Relaxed point defects in AgHg2AlSe4 (I-42m)

Each is one defect in a periodic cell, named by the atoms that it adds and removes. Nearby atoms may have rearranged, and its site needn't be the most stable one. Unless it was free, the lattice is the bulk crystal's, which may come from another functional.

One interstitial N atom (Ag6Al6Hg12NSe24, charge +1, atomic moments summing to 1.4 μB), loosely relaxed in r2SCAN+rVV10:
49
Lattice="3.0326 -9.0979 -5.7746 3.0326 9.0979 -5.7746 9.0979 -3.0326 5.7746" pbc="T T T"
Ag 6.078 0.018 -11.467
Hg 6.047 -2.965 -8.612
Se 7.329 1.263 -8.111
Se 7.504 -4.582 -7.087
Se 10.721 -1.472 -7.114
Se 4.565 4.598 -7.076
Se 4.782 -1.266 -7.028
N 7.335 1.246 -6.352
Ag 8.851 2.766 -5.895
Al 6.091 -6.036 -5.833
Al 6.054 6 -5.814
Ag 9.094 -3.009 -5.716
Al 6.146 0.064 -5.53
Se 7.652 -7.348 -4.574
Se 4.764 -4.493 -4.567
Se 13.488 -1.367 -4.494
Se 10.661 1.397 -4.513
Se 7.46 4.564 -4.514
Se 4.695 7.434 -4.487
Se 10.769 -4.581 -4.408
Se 7.512 -1.454 -4.319
Se 4.616 1.417 -4.324
Hg 6.585 -9.318 -3.3
Hg 2.788 -5.544 -3.291
Hg 12.014 3.023 -2.883
Hg 9.096 5.938 -2.926
Hg 9.155 -5.943 -2.823
Hg 12.18 -2.977 -2.794
Hg 2.951 -0.031 -2.84
Hg 9.152 -0.001 -2.822
Hg 6.06 3.045 -2.813
Hg 6.125 -3.068 -2.737
Se 10.533 -7.651 -1.311
Se 4.418 -1.643 -1.303
Se 1.597 1.637 -1.28
Se 7.737 1.647 -1.291
Se 10.528 4.472 -1.25
Se 7.595 -4.581 -1.16
Se 10.468 -1.681 -1.244
Al 9.071 -9.074 -0.067
Ag 12.165 -5.927 -0.093
Ag 6.131 -0.054 -0.061
Al 9.052 -3.092 0.072
Ag 12.088 -0.077 0.073
Al 9.112 3.053 0.061
Se 10.489 -4.507 1.354
Se 7.665 -1.643 1.364
Se 10.541 1.644 1.361
Hg 9.092 0.017 2.883

One interstitial N atom (Ag6Al6Hg12NSe24, charge -2, atomic moments summing to 0.7 μB), loosely relaxed in r2SCAN+rVV10:
49
Lattice="3.0326 -9.0979 -5.7746 3.0326 9.0979 -5.7746 9.0979 -3.0326 5.7746" pbc="T T T"
Hg 6.134 -3.019 -8.819
Se 4.758 -1.392 -7.161
Se 10.872 -1.337 -7.206
Se 4.781 4.754 -7.185
Se 7.443 -4.627 -7.123
Se 7.506 1.451 -7.055
Ag 9.116 -2.876 -5.983
Al 5.919 -6.017 -5.868
Ag 3.179 3.088 -5.911
Al 6.091 0.023 -5.774
Al 12.136 0.038 -5.69
Ag 3.212 -2.811 -5.644
Se 7.252 -7.433 -4.572
Se 10.68 -4.453 -4.573
Se 4.684 7.578 -4.558
Se 7.462 -1.455 -4.493
Se 4.588 1.362 -4.499
Se 4.681 -4.585 -4.412
Se 13.532 -1.45 -4.426
Se 10.679 1.403 -4.386
Se 7.506 4.742 -4.448
Hg 9.289 -6.298 -2.958
Hg 3.049 -6.099 -2.952
Hg 5.968 3.124 -3.037
Hg 6.085 -9.078 -2.884
Hg 12.105 -3.095 -2.878
Hg 9.129 -0.132 -2.877
Hg 6.145 -3.054 -2.759
Hg 2.977 0.037 -2.773
Hg 11.963 3.132 -2.728
Se 7.628 1.634 -1.585
Se 7.83 -4.631 -1.452
Se 1.425 1.749 -1.461
Se 10.533 -1.672 -1.251
Se 4.578 -1.483 -1.26
Se 10.351 4.249 -1.071
Se 10.611 -7.578 -0.906
Ag 6.108 -5.985 0.025
Al 9.12 -3.193 -0.028
Al 3.114 -2.951 -0.025
Ag 6.205 0.18 0.177
Al 8.536 2.508 0.498
Se 7.641 -1.851 1.189
Se 10.661 1.598 1.224
Se 10.507 -4.486 1.423
N 7.46 1.386 1.538
Hg 8.845 0.171 2.819
Hg 6.372 -3.216 3.003
Ag 8.993 -3.045 5.583

One interstitial N atom (Ag6Al6Hg12NSe24, atomic moments summing to 0.7 μB), loosely relaxed in r2SCAN+rVV10:
49
Lattice="3.0326 -9.0979 -5.7746 3.0326 9.0979 -5.7746 9.0979 -3.0326 5.7746" pbc="T T T"
Hg 6.378 -2.984 -8.374
Se 4.726 4.656 -7.161
Se 4.648 -1.468 -7.074
Se 10.716 -1.394 -7.084
Se 7.613 -4.756 -6.951
Se 7.447 1.387 -7.043
Ag 3.265 2.788 -5.91
Al 5.995 -6.055 -5.766
Ag 9.089 -2.92 -5.741
Al 6.054 -0.052 -5.736
Al 12.075 0.026 -5.726
Ag 9.002 3.044 -5.705
Se 7.413 -7.457 -4.45
Se 4.598 -4.623 -4.468
Se 4.642 7.585 -4.474
Se 10.565 -4.615 -4.39
Se 7.474 -1.41 -4.39
Se 13.489 -1.421 -4.44
Se 4.608 1.234 -4.363
Se 10.644 1.421 -4.414
Se 7.434 4.741 -4.422
Hg 5.994 3.038 -3.058
Hg 6.086 -9.077 -2.853
Hg 3.077 -6.147 -2.929
Hg 12.125 -3.094 -2.89
Hg 5.999 -3.012 -2.879
Hg 8.961 -6.032 -2.794
Hg 9.083 0.026 -2.77
Hg 12.008 3.013 -2.777
Hg 9.168 6.01 -2.776
Hg 2.782 -0.001 -2.747
Se 7.521 1.622 -1.365
Se 1.455 1.818 -1.404
Se 10.426 -7.652 -1.272
Se 10.487 -1.654 -1.275
Se 4.378 -1.573 -1.326
Se 7.571 -4.404 -1.243
Se 10.382 4.37 -1.172
Ag 12.033 -6.024 0.03
Al 2.997 -2.98 0.007
Ag 5.997 -0.006 0.021
Al 9.027 -3.012 0.058
Al 8.836 2.958 0.098
Se 11.429 1.935 0.948
N 9.658 1.806 1.28
Se 10.392 -4.467 1.373
Se 7.615 -1.607 1.363
Hg 8.997 0.268 2.685
Ag 9.06 -2.983 5.692

One interstitial N atom (Ag6Al6Hg12NSe24, charge +2, atomic moments summing to 0.6 μB), loosely relaxed in r2SCAN+rVV10:
49
Lattice="3.0326 -9.0979 -5.7746 3.0326 9.0979 -5.7746 9.0979 -3.0326 5.7746" pbc="T T T"
Hg 6.068 -3.067 -8.638
Se 8.057 2.075 -7.417
Se 7.499 -4.693 -7.128
Se 4.63 -1.474 -7.068
Se 10.687 -1.495 -7.075
Se 4.583 4.646 -7.097
N 7.038 0.963 -6.719
Al 6.065 -6.087 -5.836
Ag 9.03 -3.088 -5.777
Al 12.094 -0.032 -5.801
Al 6.023 6.05 -5.796
Ag 3.02 -3.087 -5.747
Ag 15.107 -3.001 -5.727
Al 5.969 -0.08 -5.686
Ag 3.029 3.024 -5.736
Se 7.558 -7.374 -4.473
Se 4.783 -4.565 -4.49
Se 10.747 -4.608 -4.487
Se 7.471 -1.453 -4.458
Se 10.666 1.369 -4.477
Se 4.617 7.472 -4.463
Se 13.472 -1.428 -4.415
Se 4.574 1.364 -4.421
Se 7.373 4.59 -4.446
Hg 2.75 -5.621 -3.301
Hg 6.477 -9.368 -3.241
Hg 9.289 -6.059 -2.854
Hg 2.953 -0.04 -2.855
Hg 9.058 -0.042 -2.887
Hg 12.041 3.066 -2.911
Hg 9.087 5.971 -2.931
Hg 12.081 -3.075 -2.775
Hg 6.07 -2.91 -2.765
Hg 6.045 2.873 -2.846
Se 7.787 -4.396 -1.398
Se 10.531 -7.755 -1.296
Se 10.516 -1.578 -1.286
Se 1.576 1.594 -1.282
Se 7.721 1.595 -1.286
Se 10.517 4.464 -1.289
Se 4.419 -1.585 -1.243
Al 9.121 -3.005 0.018
Ag 6.086 0.034 0.036
Al 9.12 3.034 0.021
Ag 6.334 -5.748 0.26
Se 10.499 -4.482 1.303
Se 7.651 -1.65 1.326
Se 10.516 1.615 1.334
Hg 9.121 -0.044 2.851

One interstitial N atom (Ag12Al12Hg24NSe48, charge +3), relaxed in r2SCAN+rVV10:
97
Lattice="-9.0979 -9.0979 -5.7746 9.0979 -9.0979 -5.7746 6.0653 -6.0653 11.5493" pbc="T T T"
Hg -0.322 -14.703 -9.027
Se 2.002 -16.139 -7.507
Se 4.75 -13.455 -7.202
Se -1.508 -13.492 -7.087
N 0.992 -17.214 -6.743
Al -0.006 -12.138 -5.808
Al 6.103 -12.083 -5.769
Ag -3.026 -9.024 -5.688
Ag 3.278 -14.874 -5.614
Se 4.62 -16.787 -4.467
Se 1.347 -13.599 -4.461
Se 7.495 -13.538 -4.481
Se -1.43 -10.739 -4.482
Se 4.653 -10.695 -4.474
Se 1.398 -7.469 -4.468
Se 7.447 -7.505 -4.425
Se -4.617 -7.327 -4.425
Hg -5.608 -9.425 -3.241
Hg 3.038 -12.159 -2.959
Hg 3.023 -18.218 -2.856
Hg 6.055 -15.115 -2.904
Hg -2.993 -12.258 -2.938
Hg 9.108 -12.158 -2.874
Hg 0.05 -9.163 -2.932
Hg 3.009 -6.066 -2.897
Hg -0.049 -15.283 -2.839
Hg 6.008 -9.134 -2.797
Hg -2.773 -6.02 -2.832
Se 4.45 -19.818 -1.282
Se 1.632 -16.598 -1.294
Se 7.639 -16.563 -1.307
Se -1.577 -13.753 -1.302
Se 4.433 -13.74 -1.329
Se -4.413 -10.592 -1.292
Se 1.626 -10.573 -1.345
Se 7.686 -10.552 -1.307
Se -1.556 -7.737 -1.309
Se 4.403 -7.68 -1.308
Se 1.592 -4.442 -1.336
Ag 6.056 -24.212 -0.007
Ag 6.063 -18.175 0.02
Al 3.034 -15.151 -0.004
Al -3.02 -15.143 0.005
Al 9.065 -15.14 0.001
Ag 6.063 -12.165 0.008
Ag 12.082 -12.181 -0.017
Ag -0.01 -12.104 0.025
Al -3.043 -9.083 -0.023
Al 3.011 -9.136 -0.02
Ag 0.031 -6.071 0.015
Ag 6.031 -6.084 -0.019
Al 2.997 -3.042 -0.024
Al 9.039 -9.174 0.081
Se 7.786 -19.72 1.296
Se -1.6 -16.556 1.307
Se 4.445 -16.562 1.326
Se 10.539 -16.531 1.273
Se -4.442 -13.724 1.297
Se 1.616 -13.742 1.304
Se 7.694 -13.713 1.341
Se -1.64 -10.49 1.311
Se 4.456 -10.531 1.287
Se 10.527 -10.544 1.328
Se 1.609 -7.724 1.304
Se 7.633 -7.698 1.302
Se 4.405 -4.459 1.291
Se 1.588 -1.599 1.298
Hg 2.897 -18.076 2.857
Hg 9.138 -17.997 2.934
Hg 0.008 -15.144 2.875
Hg 6.03 -15.087 2.887
Hg 12.143 -15.124 2.872
Hg -3.059 -12.103 2.871
Hg 3.018 -12.114 2.857
Hg -0.039 -9.068 2.888
Hg 5.984 -9.094 2.907
Hg 3.016 -6.104 2.854
Hg 9.088 -12.082 2.955
Se -1.437 -13.531 4.433
Se 1.408 -10.699 4.436
Se 1.405 -4.683 4.434
Se 1.389 -16.713 4.534
Se 7.439 -16.736 4.469
Se 4.609 -13.514 4.489
Se 10.705 -13.55 4.458
Se 7.454 -10.68 4.465
Se 4.647 -7.444 4.467
Al -0.019 -12.123 5.697
Ag 3.014 -9.071 5.732
Ag 9.095 -15.144 5.785
Al 6.063 -12.108 5.78
Al 12.115 -12.147 5.777
Ag 9.096 -9.102 5.806
Se 4.67 -10.634 7.047
Se 10.712 -10.73 7.1
Hg 6.082 -9.038 8.662
Se 4.462 -7.636 10.231

One interstitial Co atom (Ag6Al6CoHg12Se24, charge +3, atomic moments summing to 3.5 μB), relaxed in r2SCAN+rVV10:
49
Lattice="3.0326 -9.0979 -5.7746 3.0326 9.0979 -5.7746 9.0979 -3.0326 5.7746" pbc="T T T"
Hg 6.315 -2.953 -8.426
Se 4.575 -1.459 -7.11
Se 10.618 -1.232 -7.106
Se 7.457 1.436 -7.096
Se 7.6 -4.712 -7.014
Se 4.628 4.669 -7.03
Al 6.015 0.013 -5.854
Ag 9.084 -2.885 -5.797
Al 6.079 -6.07 -5.738
Al 6.04 6.086 -5.719
Se 4.502 1.365 -4.584
Se 7.515 -7.502 -4.488
Se 4.667 -4.629 -4.468
Se 10.67 -4.564 -4.503
Se 7.289 -1.485 -4.487
Se 13.592 -1.247 -4.486
Se 10.77 1.538 -4.454
Se 7.487 4.633 -4.462
Se 4.541 7.486 -4.495
Hg 9.05 -0.009 -3.361
Hg 12.439 -3.136 -3.185
Hg 5.788 3.085 -3.158
Hg 5.933 -9.007 -3.017
Hg 9.03 -5.97 -2.969
Hg 3.083 -0.132 -2.905
Hg 3.07 -5.955 -2.826
Hg 5.975 -3.088 -2.758
Hg 8.759 5.982 -2.623
Se 10.372 -1.533 -1.387
Se 7.786 1.587 -1.386
Se 10.436 -7.557 -1.331
Se 7.68 -4.447 -1.29
Se 1.731 1.559 -1.314
Se 10.506 4.532 -1.302
Se 4.46 -1.587 -1.203
Ag 12.101 -12.014 -0.009
Al 9.077 -9.012 -0.017
Ag 6.053 -6.075 -0.029
Ag 12.106 -6.094 0.041
Al 9.103 -3.052 0.003
Ag 6.172 0.034 -0.005
Co 9.07 0.001 -0.005
Ag 11.993 0.065 -0.046
Al 9.067 3.123 -0.019
Se 10.501 -4.453 1.317
Se 10.355 1.597 1.347
Se 7.768 -1.56 1.363
Hg 9.132 -5.996 2.98
Hg 9.067 -0.026 3.29

One interstitial Co atom (Ag6Al6CoHg12Se24, charge +1, atomic moments summing to 1.9 μB), loosely relaxed in r2SCAN+rVV10:
49
Lattice="3.0326 -9.0979 -5.7746 3.0326 9.0979 -5.7746 9.0979 -3.0326 5.7746" pbc="T T T"
Hg 6.335 -2.941 -8.437
Se 7.566 -4.762 -7.056
Se 4.615 -1.45 -7.074
Se 10.643 -1.344 -7.067
Se 7.449 1.393 -7.086
Se 4.636 4.63 -7.049
Al 6.063 -6.087 -5.754
Ag 9.011 -2.962 -5.779
Al 6.006 0.012 -5.783
Ag 9.008 3.07 -5.8
Ag 15.089 -2.939 -5.738
Al 6.039 6.065 -5.744
Se 7.493 -7.533 -4.506
Se 4.638 -4.669 -4.475
Se 10.68 -4.589 -4.511
Se 4.562 1.406 -4.496
Se 10.712 1.49 -4.508
Se 4.593 7.505 -4.493
Se 7.325 -1.464 -4.447
Se 13.5 -1.342 -4.422
Se 7.42 4.629 -4.425
Hg 9.163 -0.125 -3.18
Hg 9.118 -6.096 -2.99
Hg 6.022 -9.064 -2.939
Hg 3.044 -6.038 -2.856
Hg 12.204 -3.09 -2.943
Hg 3.031 -0.097 -2.912
Hg 6.082 2.834 -2.885
Hg 12.151 3.006 -2.851
Hg 5.982 -3.113 -2.786
Hg 8.891 6.006 -2.748
Se 10.495 -7.693 -1.351
Se 7.685 -4.55 -1.369
Se 4.44 -1.613 -1.257
Se 10.419 -1.616 -1.305
Se 1.666 1.545 -1.288
Se 7.88 1.557 -1.332
Se 10.546 4.514 -1.344
Al 9.078 -9.059 -0.01
Ag 12.089 -6.11 -0.009
Al 9.05 -3.128 -0.036
Ag 6.157 0.02 -0.026
Ag 12.03 0.062 0.046
Al 9.134 3.131 -0.013
Co 9.252 0.049 0.387
Se 10.49 -4.493 1.293
Se 7.643 -1.74 1.284
Se 10.52 1.797 1.413
Hg 9.09 -0.116 3.043

One interstitial Co atom (Ag6Al6CoHg12Se24, charge -1), loosely relaxed in r2SCAN+rVV10:
49
Lattice="3.0326 -9.0979 -5.7746 3.0326 9.0979 -5.7746 9.0979 -3.0326 5.7746" pbc="T T T"
Hg 8.983 -0.077 -8.671
Hg 5.853 -3.215 -8.549
Se 4.617 -1.376 -7.064
Se 10.714 -1.365 -7.054
Se 4.706 4.667 -7.131
Se 7.453 -4.684 -7.039
Se 7.515 1.463 -6.979
Ag 8.946 -2.872 -5.748
Al 6.038 0.045 -5.748
Al 6.017 6.076 -5.701
Al 6.042 -5.999 -5.599
Ag 15.034 -3.006 -5.604
Se 10.593 -4.613 -4.563
Se 4.58 1.457 -4.457
Se 10.634 1.508 -4.539
Se 4.59 -4.493 -4.425
Se 7.429 4.681 -4.355
Se 4.516 7.38 -4.37
Se 7.22 -1.474 -4.339
Se 13.422 -1.379 -4.323
Se 7.338 -7.211 -4.039
Hg 10.143 -7.178 -3.54
Hg 9.148 -0.175 -3.179
Hg 3.132 -6.128 -2.94
Hg 11.986 -3.136 -2.889
Hg 3.11 -0.106 -2.896
Hg 12.09 2.949 -2.858
Hg 6.07 2.886 -2.757
Hg 6.069 -3.364 -2.464
Se 8.082 -4.696 -1.57
Se 10.548 4.72 -1.551
Se 10.501 -1.558 -1.329
Se 7.941 1.577 -1.326
Se 4.456 -1.611 -1.217
Se 10.786 -7.84 -1.077
Se 1.814 1.402 -0.997
Al 9.022 -3.055 -0.163
Al 9.119 3.391 -0.214
Ag 6.115 -5.692 -0.132
Al 9.108 -9.018 0.028
Ag 12.135 0.065 -0.049
Ag 5.701 0.553 -0.026
Ag 11.961 -5.825 0.098
Se 7.375 -1.55 0.677
Co 8.627 0.408 0.815
Se 10.479 1.86 0.993
Se 10.34 -4.277 1.422
Hg 6.119 -2.66 2.692
Hg 9.557 -0.515 2.875

One interstitial Co atom (Ag6Al6CoHg12Se24, atomic moments summing to 1.2 μB), loosely relaxed in r2SCAN+rVV10:
49
Lattice="3.0326 -9.0979 -5.7746 3.0326 9.0979 -5.7746 9.0979 -3.0326 5.7746" pbc="T T T"
Ag 6.024 0.072 -11.45
Hg 5.915 -3.154 -8.596
Hg 8.918 -0.054 -8.638
Se 4.659 -1.364 -7.081
Se 4.691 4.674 -7.143
Se 7.481 -4.628 -7.043
Se 10.664 -1.327 -7.042
Se 7.503 1.493 -6.996
Ag 3.081 3.079 -5.831
Al 6.057 -5.986 -5.68
Ag 8.955 -2.867 -5.71
Al 6.069 0.049 -5.749
Al 6.025 6.077 -5.74
Se 10.689 -4.536 -4.586
Se 4.606 -4.54 -4.455
Se 4.622 1.459 -4.458
Se 10.648 1.497 -4.54
Se 7.426 4.605 -4.455
Se 13.474 -1.397 -4.376
Se 4.541 7.402 -4.423
Se 7.279 -1.428 -4.331
Se 7.311 -7.357 -4.235
Hg 9.93 -6.926 -3.545
Hg 9.152 -0.1 -3.097
Hg 3.094 -6.103 -2.934
Hg 12.047 -3.072 -2.851
Hg 3.124 -0.109 -2.945
Hg 12.123 2.966 -2.921
Hg 8.889 6.147 -2.887
Hg 6.025 2.954 -2.774
Hg 6.105 -3.329 -2.597
Se 8.062 -4.656 -1.581
Se 10.606 4.657 -1.495
Se 4.471 -1.657 -1.276
Se 10.502 -1.553 -1.312
Se 7.881 1.629 -1.33
Se 1.795 1.487 -1.172
Se 10.671 -7.729 -1.114
Ag 6.169 -5.769 -0.177
Al 9.042 -3.059 -0.151
Al 9.182 3.328 -0.162
Al 9.103 -9.049 0.046
Ag 5.808 0.205 0.044
Ag 12.076 -5.861 0.084
Co 8.442 0.455 0.832
Se 7.533 -1.656 1.107
Se 10.47 1.744 1.09
Se 10.405 -4.331 1.358
Hg 9.267 -0.278 3.124

One interstitial Co atom (Ag6Al6CoHg12Se24, charge +2, atomic moments summing to 2.8 μB), relaxed in r2SCAN+rVV10:
49
Lattice="3.0326 -9.0979 -5.7746 3.0326 9.0979 -5.7746 9.0979 -3.0326 5.7746" pbc="T T T"
Hg 6.253 -2.97 -8.494
Se 4.59 -1.437 -7.105
Se 10.632 -1.25 -7.103
Se 7.443 1.438 -7.103
Se 7.564 -4.684 -7.029
Se 4.614 4.671 -7.034
Ag 9.07 -2.888 -5.797
Al 6.022 0.019 -5.831
Ag 9.063 3.022 -5.796
Al 6.076 -6.066 -5.748
Al 6.04 6.085 -5.737
Se 7.512 -7.497 -4.496
Se 4.666 -4.632 -4.471
Se 10.655 -4.546 -4.491
Se 7.32 -1.456 -4.469
Se 13.572 -1.266 -4.476
Se 4.534 1.381 -4.548
Se 10.746 1.513 -4.454
Se 7.469 4.637 -4.461
Se 4.568 7.495 -4.494
Hg 9.076 -0.028 -3.235
Hg 12.363 -3.098 -3.112
Hg 5.85 3.052 -3.071
Hg 5.958 -9.009 -2.998
Hg 9.048 -5.997 -2.959
Hg 3.062 -0.112 -2.911
Hg 3.047 -5.948 -2.839
Hg 5.991 -3.081 -2.77
Hg 12.134 3.095 -2.806
Hg 8.808 6.01 -2.685
Se 10.402 -1.618 -1.364
Se 7.782 1.662 -1.369
Se 10.463 -7.595 -1.344
Se 7.665 -4.472 -1.3
Se 1.706 1.585 -1.324
Se 10.514 4.556 -1.306
Se 4.451 -1.591 -1.23
Ag 12.109 -12.008 0
Al 9.081 -9.011 -0.016
Ag 12.115 -6.096 0.013
Al 9.098 -3.09 0.004
Ag 6.154 0.035 -0.03
Co 9.077 0.01 0.008
Ag 12.019 0.04 -0.031
Al 9.075 3.165 -0.006
Se 10.511 -4.483 1.316
Se 7.737 -1.64 1.341
Se 10.394 1.674 1.34
Hg 9.074 -0.034 3.152
